Relaxed crystal structures

KCuSe2 (Pmmm), relaxed in r2SCAN:
{"group": "Pmmm", "cell": {"a": 3.723, "b": 4.912, "c": 5.954}, "sites": [["K", "1a", 0, 0, 0], ["Cu", "1g", 0, 0.5, 0.5], ["Se", "2t", 0.5, 0.5, 0.253]]}

KCu4Te4 (P-6m2), relaxed in r2SCAN:
{"group": "P-6m2", "cell": {"a": 4.319, "c": 14.486}, "sites": [["K", "1f", "2/3", "1/3", 0.5], ["Te", "2g", 0, 0, 0.3284], ["Cu", "2g", 0, 0, 0.1459], ["Cu", "2h", "1/3", "2/3", 0.3036], ["Te", "2h", "1/3", "2/3", 0.0987]]}

KCu2Te2 (R3m), no spin, relaxed in r2SCAN:
{"group": "R3m", "cell": {"a": 4.191, "c": 26.016}, "sites": [["K", "3a", 0, 0, 0.2355], ["Cu", "3a", 0, 0, 0.0977], ["Cu", "3a", 0, 0, 0.7041], ["Te", "3a", 0, 0, -0.0013], ["Te", "3a", 0, 0, 0.8037]]}

K2Cu3Te3 (P4/nmm), relaxed in r2SCAN:
{"group": "P4/nmm", "origin": 2, "cell": {"a": 4.333, "c": 22.509}, "sites": [["K", "2c", 0.25, 0.25, 0.4425], ["K", "2c", 0.25, 0.25, 0.8402], ["Cu", "2a", 0.75, 0.25, 0], ["Cu", "4f", 0.75, 0.25, 0.3161], ["Te", "2c", 0.25, 0.25, 0.0666], ["Te", "2c", 0.25, 0.25, 0.251], ["Te", "2c", 0.25, 0.25, 0.613]]}

KCu2Te2 (P63/mmc), relaxed in r2SCAN:
{"group": "P6_3/mmc", "cell": {"a": 4.22, "c": 17.099}, "sites": [["K", "2b", 0, 0, 0.25], ["Cu", "4f", "1/3", "2/3", 0.9518], ["Te", "4f", "1/3", "2/3", 0.1038]]}

KNaCu4Te4 (P63/mmc), relaxed in r2SCAN:
{"group": "P6_3/mmc", "cell": {"a": 4.159, "c": 33.294}, "sites": [["Na", "2a", 0, 0, 0], ["K", "2c", "1/3", "2/3", 0.25], ["Te", "4f", "1/3", "2/3", 0.064], ["Te", "4f", "2/3", "1/3", 0.1731], ["Cu", "4f", "2/3", "1/3", 0.0956], ["Cu", "4f", "1/3", "2/3", 0.1415]]}

KCu4Te4 (Pmma), relaxed in r2SCAN:
{"group": "Pmma", "cell": {"a": 18.209, "b": 4.066, "c": 6.841}, "sites": [["K", "2e", 0.25, 0, 0.6788], ["Te", "4i", 0.1039, 0, 0.329], ["Te", "4j", 0.1022, 0.5, 0.833], ["Cu", "4i", 0.0377, 0, 0.6659], ["Cu", "4j", 0.0387, 0.5, 0.1714]]}

KCu4Te4 (R-3m), relaxed in r2SCAN:
{"group": "R-3m", "cell": {"a": 8.025, "c": 27.338}, "sites": [["K", "6c", 0, 0, 0.1666], ["Te", "6c", 0, 0, 0.4034], ["Te", "18h", 0.4995, 0.5005, 0.4013], ["Cu", "6c", 0, 0, 0.3095], ["Cu", "18h", 0.4986, 0.5014, 0.3074]]}

KCu4Te3Se (R-3m), relaxed in r2SCAN:
{"group": "R-3m", "cell": {"a": 7.926, "c": 27.664}, "sites": [["K", "6c", 0, 0, 0.1681], ["Se", "6c", 0, 0, 0.3947], ["Te", "18h", 0.502, 0.498, 0.4011], ["Cu", "6c", 0, 0, 0.3082], ["Cu", "18h", 0.4946, 0.5054, 0.3076]]}

KCu4Te3S (R-3m), relaxed in r2SCAN:
{"group": "R-3m", "cell": {"a": 7.859, "c": 27.86}, "sites": [["K", "6c", 0, 0, 0.1689], ["S", "6c", 0, 0, 0.3884], ["Te", "18h", 0.5036, 0.4964, 0.401], ["Cu", "6c", 0, 0, 0.307], ["Cu", "18h", 0.491, 0.509, 0.307]]}
